Relaxed surfaces of KLa2Sc2Ru2As2O5 (I4/mmm)

Miller indices refer to the conventional cell with roughly a = 4.1 Å, c = 26.1 Å. A slab's termination, or an adsorbate's site, needn't be the most stable one. Unless it was free, the lattice is the bulk crystal's, which may come from another functional.

A (001) slab (2 As, 1 K, 2 La, 5 O, 2 Ru and 2 Sc atoms), relaxed in r2SCAN with the first 5 atoms held:
14
Lattice="4.1142 0 0 0 4.1142 0 0 0 27.0341" pbc="T T F"
La 0 0 11.663
As 2.057 2.057 13.221
Ru 2.057 0 14.496
Ru 0 2.057 14.496
As 0 0 15.771
K 0 0 7.537
O 2.057 2.057 7.902
Sc 2.057 2.057 9.734
O 2.057 0 10.443
O 0 2.057 10.443
La 2.057 2.057 17.204
O 2.057 0 18.621
O 0 2.057 18.621
Sc 0 0 18.906

A (001) slab (4 As, 2 K, 4 La, 10 O, 4 Ru and 4 Sc atoms), relaxed in r2SCAN with the first 10 atoms held:
28
Lattice="5.8183 0 0 0 5.8183 0 0 0 28.9917" pbc="T T F"
As 0 0 11.928
As 2.909 2.909 11.928
La 2.909 0 13.486
La 0 2.909 13.486
O 1.455 1.455 14.878
O 4.364 1.455 14.878
O 1.455 4.364 14.878
O 4.364 4.364 14.878
Sc 0 0 15.371
Sc 2.909 2.909 15.371
La 0 0 8.406
As 2.909 0 9.32
As 0 2.909 9.32
Ru 1.464 1.464 10.628
Ru 4.354 1.464 10.628
Ru 1.464 4.354 10.628
Ru 4.354 4.354 10.628
O 0 0 17.314
K 0 2.909 17.305
O 2.909 2.909 17.315
K 2.909 0 17.625
Sc 0 0 19.267
Sc 2.909 2.909 19.267
O 1.381 1.528 19.758
O 4.437 1.528 19.758
O 1.381 4.29 19.758
O 4.437 4.29 19.758
La 0 2.909 20.877

A (105) slab (16 As, 8 K, 16 La, 40 O, 16 Ru and 16 Sc atoms), relaxed in r2SCAN:
112
Lattice="8.2283 0 0 -2.0571 16.854 0 0 0 28.6769" pbc="T T F"
O 0 7.309 7.931
O 4.114 7.251 7.989
K 0 10.688 8.115
Sc 2.067 7.697 8.405
Sc 6.161 7.697 8.406
Ru -0.001 1.636 8.765
Ru 4.115 1.632 8.764
La 0 4.974 8.901
La 4.114 4.966 8.904
As 6.171 2.65 9.343
As 2.057 2.651 9.336
O 1.954 9.268 9.471
O 6.274 9.268 9.472
O 2.003 12.529 9.485
O 6.224 12.53 9.487
As 2.059 16.175 9.456
As 6.169 16.178 9.458
O 2.046 6.11 9.585
O 6.182 6.109 9.585
La 4.113 13.536 10.063
La 0 13.614 10.211
Ru 2.057 0.358 10.252
Ru 6.171 0.356 10.256
Sc 2.075 10.885 10.67
Sc 6.153 10.885 10.671
O 0 11.231 10.994
O 4.114 11.276 11.002
O 0 4.948 11.239
O 4.114 4.952 11.239
K 0 8.129 11.225
K 4.114 8.133 11.215
Sc 2.057 5.253 11.598
Sc 6.172 5.252 11.599
La 0.001 2.463 11.883
La 4.113 2.462 11.886
Ru 2.061 15.863 11.856
Ru 6.168 15.865 11.859
As 2.059 0.02 12.638
As 6.169 0.026 12.64
O 2.069 10.007 12.616
O 6.159 10.008 12.616
O 2.064 6.829 12.745
O 6.164 6.829 12.745
O 2.059 3.625 12.825
O 6.17 3.625 12.825
As 2.061 13.595 12.752
As 6.167 13.595 12.758
La 0 11.115 13.457
La 4.113 11.126 13.478
Ru 0.001 14.595 13.498
Ru 4.113 14.599 13.493
Sc 2.059 8.386 13.962
Sc 6.169 8.386 13.962
O 0 8.767 14.242
K 0 5.556 14.338
K 4.114 5.556 14.339
O 4.114 8.768 14.253
O 0 2.343 14.424
O 4.114 2.344 14.435
Sc 2.055 2.725 14.715
Sc 6.174 2.725 14.714
Ru 2.056 13.37 15.179
Ru 6.172 13.366 15.184
La 2.057 16.85 15.22
La 6.172 16.84 15.199
O 2.05 4.282 15.932
O 6.178 4.282 15.932
O 2.056 7.486 15.852
O 6.173 7.486 15.852
As -0.004 14.37 15.925
As 4.118 14.37 15.919
As 2.055 11.091 16.039
As 6.173 11.086 16.036
O 2.045 1.104 16.061
O 6.184 1.103 16.06
La 0.001 8.649 16.79
La 4.113 8.649 16.793
Ru -0.004 12.103 16.821
Ru 4.118 12.101 16.818
Sc 2.058 5.859 17.079
Sc 6.171 5.86 17.078
O 0 6.16 17.438
O 4.114 6.163 17.438
K 0 2.978 17.462
K 4.114 2.983 17.452
O 2.057 16.734 17.683
O 6.172 16.689 17.675
Sc 2.04 0.227 18.007
Sc 6.189 0.227 18.006
Ru 2.057 10.753 18.425
Ru 6.172 10.756 18.421
La 2.057 14.351 18.465
La 6.172 14.43 18.613
O 2.068 5.001 19.092
O 6.16 5.003 19.092
O 2.16 1.843 19.205
O 6.069 1.844 19.205
As -0.002 11.79 19.221
As 4.116 11.788 19.219
O 0.054 15.437 19.192
O 4.061 15.436 19.19
As 2.057 8.46 19.341
As 6.172 8.462 19.333
La 0 6.146 19.773
La 4.114 6.138 19.776
Ru -0.001 9.479 19.913
Ru 4.115 9.475 19.912
Sc 2.047 3.414 20.271
Sc 6.181 3.414 20.271
K 4.114 0.423 20.562
O 4.115 3.802 20.746
O 0 3.86 20.688

A (103) slab (12 As, 6 K, 12 La, 30 O, 12 Ru and 12 Sc atoms), relaxed in r2SCAN:
84
Lattice="8.2283 0 0 -2.0571 14.7089 0 0 0 26.8436" pbc="T T F"
K 0 12.236 8.025
As -0.002 3.436 8.19
As 4.117 3.428 8.19
O 4.114 8.943 8.741
O 0 8.99 8.663
Ru 2.058 4.393 8.866
Ru 6.17 4.395 8.87
Sc 2.069 9.415 9.015
Sc 6.16 9.415 9.015
O -2.01 14.452 8.98
O 2.009 14.45 8.979
La 6.17 0.862 9.325
La 2.057 0.955 9.431
O 1.961 11.216 9.673
O 6.267 11.217 9.672
La 0 6.835 9.925
La 4.115 6.825 9.942
O 2.044 8.122 10.516
O 6.185 8.123 10.517
Sc 2.077 13.058 10.46
Sc 6.15 13.058 10.46
Ru -0.004 3.5 10.637
Ru 4.118 3.494 10.637
O -0.001 13.486 10.715
O 4.114 13.535 10.721
As 2.059 4.65 11.23
As 6.169 4.657 11.232
K 0 10.434 11.595
K 4.114 10.433 11.573
As -0.004 1.455 11.954
As 4.118 1.452 11.951
O 0 7.304 12.37
O 4.114 7.313 12.38
Ru 2.059 2.592 12.48
Ru 6.17 2.595 12.478
Sc 2.052 7.732 12.627
Sc 6.176 7.732 12.627
O 2.068 12.593 12.559
O 6.159 12.593 12.559
La 0 13.88 13.13
La 4.114 13.896 13.151
O 2.057 9.53 13.422
O 6.171 9.53 13.422
La 0.001 5.165 13.693
La 4.114 5.181 13.714
Sc 2.062 11.329 14.217
Sc 6.166 11.329 14.216
O 2.046 6.468 14.285
O 6.183 6.468 14.285
Ru 0.001 1.757 14.366
Ru 4.113 1.76 14.364
O 0 11.748 14.464
O 4.114 11.757 14.473
As 2.053 2.9 14.892
As 6.175 2.897 14.889
K 4.114 8.627 15.249
K 0 8.628 15.27
As 2.055 14.411 15.614
As 6.173 14.404 15.611
O 0.001 5.526 16.122
O 4.115 5.575 16.128
Ru 2.053 0.859 16.207
Ru 6.175 0.852 16.206
O 2.07 10.939 16.328
O 6.157 10.938 16.327
Sc 2.037 6.003 16.383
Sc 6.192 6.003 16.384
La -0.001 12.236 16.902
La 4.114 12.226 16.919
O 2.153 7.845 17.17
O 6.075 7.844 17.171
La 4.114 3.398 17.412
La 0.001 3.491 17.518
Sc 2.045 9.646 17.829
Sc 6.183 9.646 17.829
O 2.105 4.611 17.865
O 6.124 4.609 17.864
Ru 2.056 14.668 17.977
Ru 6.172 14.666 17.974
O 0 10.118 18.103
O 4.114 10.071 18.181
As 2.055 0.924 18.653
As 6.173 0.916 18.654
K 4.114 6.825 18.818

A (101) slab (12 As, 6 K, 12 La, 30 O, 12 Ru and 12 Sc atoms), relaxed in r2SCAN:
84
Lattice="8.2283 0 0 -2.0571 13.5092 0 0 0 27.8385" pbc="T T F"
K 0.001 13.239 8.042
O 0.032 2.359 8.331
O 4.082 2.357 8.332
La 6.17 3.46 8.509
La 2.058 3.545 8.562
Ru -0.001 6.325 8.936
Ru 4.115 6.32 8.935
As 2.059 7.537 8.928
As 6.169 7.536 8.921
O 0 10.619 9.511
O 4.114 10.575 9.633
Sc 2.077 10.94 9.686
Sc 6.151 10.941 9.686
O 1.973 12.891 9.828
O 6.256 12.892 9.829
Sc -0.018 1.32 10.136
Sc 4.132 1.32 10.137
O 2.057 1.822 10.238
O 6.171 1.866 10.251
As -0.003 4.729 10.711
As 4.118 4.728 10.713
Ru 2.057 6.001 10.864
Ru 6.171 6.002 10.857
La 0 8.773 11.156
La 4.114 8.757 11.192
O 2.039 10.168 11.523
O 6.19 10.167 11.522
K 0 12.577 11.894
K 4.114 12.581 11.867
O -0.007 1.48 12.261
O 4.121 1.479 12.261
La 2.057 2.839 12.497
La 6.171 2.858 12.514
Ru 0.001 5.673 12.917
Ru 4.113 5.67 12.918
As 2.058 6.932 13.091
As 6.171 6.928 13.088
O 0 9.814 13.528
O 4.114 9.82 13.529
Sc 2.052 10.319 13.62
Sc 6.177 10.319 13.619
O 2.057 12.256 13.919
O 6.171 12.256 13.919
Sc -0.006 0.685 14.219
Sc 4.119 0.685 14.219
O 2.057 1.183 14.31
O 6.171 1.19 14.31
As 4.113 4.072 14.747
As 0.001 4.076 14.75
Ru 2.058 5.333 14.92
Ru 6.17 5.33 14.922
La 0 8.146 15.325
La 4.114 8.165 15.342
O 2.051 9.524 15.577
O 6.178 9.524 15.577
K 4.114 11.935 15.945
K 0 11.932 15.971
O -0.019 0.836 16.317
O 4.133 0.835 16.316
La 2.057 2.246 16.646
La 6.171 2.231 16.683
Ru 0 5.001 16.982
Ru 4.114 5.002 16.975
As 2.054 6.275 17.126
As 6.175 6.274 17.128
O 0 9.137 17.588
O 4.114 9.181 17.601
Sc 2.039 9.684 17.702
Sc 6.19 9.683 17.702
O 2.141 11.621 18.01
O 6.087 11.621 18.01
Sc 0.02 0.062 18.153
Sc 4.094 0.063 18.153
O 2.057 0.428 18.206
O 6.171 0.384 18.327
As 0.002 3.468 18.917
As 4.112 3.467 18.911
Ru 2.056 4.683 18.903
Ru 6.172 4.678 18.902
La 0.001 7.543 19.329
La 4.113 7.458 19.276
O 2.09 8.646 19.507
O 6.139 8.644 19.508
K 4.113 11.273 19.796
